Relaxed structures from a DFT study of HNMe2 adsorbed on Si(111), with one H on each top Si atom

They can include metastable forms and reference structures, such as a clean host or a free molecule. Learned potentials proposed many of the starting structures, and made any amorphous part.

A slab (C2H25NSi54), relaxed in r2SCAN+rVV10 with the first 27 atoms held:
82
Lattice="11.531 0 0 -5.7655 9.9862 0 0 0 31" pbc="T T F"
H 1.922 1.11 5
H 5.766 1.11 5
H 9.609 1.11 5
H 0 4.438 5
H 3.844 4.438 5
H 7.687 4.438 5
H -1.922 7.767 5
H 1.922 7.767 5
H 5.766 7.767 5
Si 1.922 1.11 6.496
Si 5.766 1.11 6.496
Si 9.609 1.11 6.496
Si 0 4.438 6.496
Si 3.844 4.438 6.496
Si 7.687 4.438 6.496
Si -1.922 7.767 6.496
Si 1.922 7.767 6.496
Si 5.766 7.767 6.496
Si 0 0 7.28
Si 3.844 0 7.28
Si 7.687 0 7.28
Si -1.922 3.329 7.28
Si 1.922 3.329 7.28
Si 5.766 3.329 7.28
Si -3.844 6.657 7.28
Si 0 6.657 7.28
Si 3.844 6.657 7.28
Si 0.001 0 9.629
Si 3.844 0.005 9.631
Si 7.69 0 9.628
Si -1.92 3.327 9.628
Si 1.926 3.326 9.63
Si 5.765 3.33 9.635
Si -0.002 6.66 9.619
Si 3.85 6.655 9.63
Si 7.683 6.656 9.632
Si 0.003 2.218 10.416
Si 3.848 2.22 10.436
Si 7.689 2.218 10.415
Si -1.919 5.549 10.403
Si 5.767 5.545 10.44
Si 1.919 5.551 10.394
Si -3.842 8.876 10.416
Si 0.001 8.876 10.406
Si 3.846 8.875 10.415
Si -1.917 5.548 12.747
Si 1.922 5.549 12.733
Si 0.005 2.219 12.768
Si 3.849 2.224 12.797
Si 7.694 2.216 12.767
Si 5.766 5.541 12.805
Si -3.84 8.875 12.767
Si 0.004 8.876 12.752
Si 3.847 8.873 12.767
Si 1.924 1.106 13.536
Si 5.778 1.101 13.531
Si 9.615 1.107 13.526
Si 0.007 4.444 13.513
Si 3.823 4.449 13.543
Si 7.708 4.434 13.529
Si -1.915 7.764 13.518
Si 1.922 7.76 13.514
Si 5.77 7.77 13.537
H 5.817 1.03 15.021
H 1.91 1.098 15.033
H 9.612 1.108 15.024
H 7.805 4.435 15.018
H 0.013 4.456 15.009
H 3.701 4.508 15.024
H 1.917 7.748 15.011
H -1.91 7.759 15.015
H 5.77 7.793 15.034
N 5.602 3.505 16.5
H 6.492 3.027 16.578
H 6.529 5.382 16.61
H 4.548 1.711 16.738
H 3.592 3.18 16.945
H 4.784 5.387 16.87
C 4.564 2.721 17.147
C 5.706 4.836 17.073
H 4.68 2.657 18.241
H 5.857 4.834 18.165

A slab (C2H25NSi54), relaxed in r2SCAN+rVV10 with the first 27 atoms held:
82
Lattice="11.531 0 0 -5.7655 9.9862 0 0 0 31" pbc="T T F"
H 1.922 1.11 5
H 5.766 1.11 5
H 9.609 1.11 5
H 0 4.438 5
H 3.844 4.438 5
H 7.687 4.438 5
H -1.922 7.767 5
H 1.922 7.767 5
H 5.766 7.767 5
Si 1.922 1.11 6.496
Si 5.766 1.11 6.496
Si 9.609 1.11 6.496
Si 0 4.438 6.496
Si 3.844 4.438 6.496
Si 7.687 4.438 6.496
Si -1.922 7.767 6.496
Si 1.922 7.767 6.496
Si 5.766 7.767 6.496
Si 0 0 7.28
Si 3.844 0 7.28
Si 7.687 0 7.28
Si -1.922 3.329 7.28
Si 1.922 3.329 7.28
Si 5.766 3.329 7.28
Si -3.844 6.657 7.28
Si 0 6.657 7.28
Si 3.844 6.657 7.28
Si -0.001 0 9.629
Si 7.688 -0.001 9.629
Si -1.921 3.328 9.628
Si 1.922 3.334 9.632
Si 5.766 3.328 9.628
Si -3.843 6.659 9.625
Si 0.008 6.653 9.632
Si 3.839 6.654 9.632
Si -1.923 9.984 9.626
Si 0.002 2.219 10.415
Si 3.844 2.216 10.408
Si 7.688 2.218 10.415
Si -1.921 5.549 10.406
Si 5.768 5.549 10.406
Si -3.844 8.876 10.416
Si -0.001 8.874 10.409
Si 3.844 8.874 10.416
Si 1.924 5.545 10.45
Si 0 2.219 12.767
Si 3.848 2.216 12.754
Si 7.689 2.217 12.767
Si -1.923 5.548 12.752
Si 1.929 5.541 12.821
Si 5.769 5.545 12.752
Si -3.845 8.877 12.769
Si 0 8.875 12.757
Si 3.842 8.874 12.767
Si 1.926 1.112 13.526
Si 5.765 1.105 13.522
Si 9.611 1.107 13.528
Si -0.013 4.436 13.533
Si 3.867 4.425 13.535
Si 7.69 4.44 13.52
Si -1.92 7.764 13.521
Si 1.918 7.774 13.537
Si 5.765 7.761 13.526
H 1.931 1.114 15.023
H 5.76 1.104 15.019
H 9.613 1.107 15.025
H -0.091 4.423 15.024
H 3.957 4.378 15.019
H 7.69 4.447 15.017
H -1.912 7.758 15.018
H 1.897 7.837 15.029
H 5.765 7.753 15.023
N 2.099 5.353 16.624
H 1.151 3.487 16.733
H 1.22 5.839 16.749
H 3.183 7.13 16.847
H 2.906 3.452 16.916
H 4.131 5.648 16.983
C 2.002 4.011 17.173
C 3.174 6.112 17.238
H 1.898 3.99 18.27
H 3.109 6.158 18.337

A slab (C2H25NSi54), relaxed in r2SCAN+rVV10 with the first 27 atoms held:
82
Lattice="11.531 0 0 -5.7655 9.9862 0 0 0 31" pbc="T T F"
H 1.922 1.11 5
H 5.766 1.11 5
H 9.609 1.11 5
H 0 4.438 5
H 3.844 4.438 5
H 7.687 4.438 5
H -1.922 7.767 5
H 1.922 7.767 5
H 5.766 7.767 5
Si 1.922 1.11 6.496
Si 5.766 1.11 6.496
Si 9.609 1.11 6.496
Si 0 4.438 6.496
Si 3.844 4.438 6.496
Si 7.687 4.438 6.496
Si -1.922 7.767 6.496
Si 1.922 7.767 6.496
Si 5.766 7.767 6.496
Si 0 0 7.28
Si 3.844 0 7.28
Si 7.687 0 7.28
Si -1.922 3.329 7.28
Si 1.922 3.329 7.28
Si 5.766 3.329 7.28
Si -3.844 6.657 7.28
Si 0 6.657 7.28
Si 3.844 6.657 7.28
Si 0 0 9.63
Si 3.842 0.001 9.626
Si 7.689 0 9.629
Si -1.921 3.329 9.63
Si 1.922 3.329 9.63
Si 5.767 3.328 9.629
Si -3.843 6.657 9.629
Si 0.001 6.656 9.629
Si 3.844 6.657 9.63
Si 0.001 2.219 10.418
Si 3.845 2.219 10.414
Si 7.689 2.218 10.418
Si -1.92 5.547 10.418
Si 1.923 5.547 10.419
Si 5.767 5.547 10.415
Si -3.843 8.876 10.414
Si -0.001 8.877 10.408
Si 3.845 8.876 10.42
Si 0.001 2.219 12.77
Si 3.845 2.216 12.765
Si 7.689 2.219 12.77
Si -1.92 5.547 12.77
Si 1.923 5.547 12.773
Si 5.77 5.545 12.766
Si -3.84 8.877 12.764
Si -0.004 8.88 12.755
Si 3.846 8.876 12.773
Si 1.924 1.109 13.53
Si 5.768 1.108 13.529
Si 9.611 1.109 13.535
Si 0.002 4.437 13.534
Si 3.849 4.435 13.527
Si 7.69 4.437 13.534
Si -1.919 7.767 13.528
Si 1.914 7.772 13.518
Si 5.773 7.764 13.525
H 1.925 1.107 15.026
H 5.766 1.1 15.024
H 9.612 1.111 15.03
H 0.002 4.437 15.03
H 3.862 4.425 15.022
H 7.688 4.438 15.029
H -1.913 7.772 15.024
H 1.883 7.789 15.01
H 5.791 7.758 15.021
H 3.778 6.713 15.942
N 3.67 6.791 16.947
H 4.56 8.684 16.937
H 2.456 5.087 16.984
H 1.531 6.608 17.017
H 2.782 8.746 16.983
C 3.671 8.19 17.33
C 2.455 6.111 17.36
H 3.699 8.264 18.42
H 2.421 6.069 18.451

A slab (C2H25NSi54), relaxed in r2SCAN+rVV10 with the first 27 atoms held:
82
Lattice="11.531 0 0 -5.7655 9.9862 0 0 0 31" pbc="T T F"
H 1.922 1.11 5
H 5.766 1.11 5
H 9.609 1.11 5
H 0 4.438 5
H 3.844 4.438 5
H 7.687 4.438 5
H -1.922 7.767 5
H 1.922 7.767 5
H 5.766 7.767 5
Si 1.922 1.11 6.496
Si 5.766 1.11 6.496
Si 9.609 1.11 6.496
Si 0 4.438 6.496
Si 3.844 4.438 6.496
Si 7.687 4.438 6.496
Si -1.922 7.767 6.496
Si 1.922 7.767 6.496
Si 5.766 7.767 6.496
Si 0 0 7.28
Si 3.844 0 7.28
Si 7.687 0 7.28
Si -1.922 3.329 7.28
Si 1.922 3.329 7.28
Si 5.766 3.329 7.28
Si -3.844 6.657 7.28
Si 0 6.657 7.28
Si 3.844 6.657 7.28
Si 0.001 0 9.629
Si 3.844 0 9.629
Si 7.687 -0.001 9.629
Si -1.921 3.329 9.63
Si 1.922 3.328 9.629
Si 5.765 3.33 9.628
Si -3.843 6.657 9.63
Si 0.001 6.657 9.629
Si 3.845 6.656 9.628
Si 0.001 2.219 10.418
Si 3.845 2.219 10.414
Si 7.687 2.22 10.412
Si -1.921 5.547 10.417
Si 1.923 5.548 10.415
Si 5.767 5.548 10.419
Si -3.843 8.876 10.417
Si 0.001 8.876 10.417
Si 3.844 8.874 10.412
Si 0 2.217 12.773
Si 3.847 2.221 12.765
Si 7.685 2.22 12.761
Si -1.921 5.547 12.769
Si 1.926 5.547 12.766
Si 5.767 5.548 12.771
Si -3.842 8.875 12.768
Si 0.001 8.876 12.769
Si 3.844 8.872 12.762
Si 1.928 1.109 13.527
Si 5.767 1.109 13.53
Si 9.603 1.104 13.517
Si 0.004 4.44 13.528
Si 3.846 4.437 13.533
Si 7.69 4.436 13.532
Si -1.92 7.766 13.531
Si 1.924 7.765 13.53
Si 5.767 7.768 13.532
H 1.943 1.113 15.023
H 5.77 1.112 15.025
H 9.578 1.091 15.01
H 0.013 4.45 15.024
H 3.843 4.435 15.028
H 7.693 4.43 15.028
H -1.921 7.766 15.027
H 1.928 7.766 15.025
H 5.763 7.772 15.028
H -0.048 2.171 15.989
H 10.451 0.14 16.999
H 0.7 0.187 16.984
N -0.173 2.088 16.991
H 9.219 2.294 17.023
H -1.37 3.804 17.022
C -0.192 0.686 17.365
C -1.388 2.777 17.388
H -0.183 0.605 18.455
H -1.443 2.808 18.479
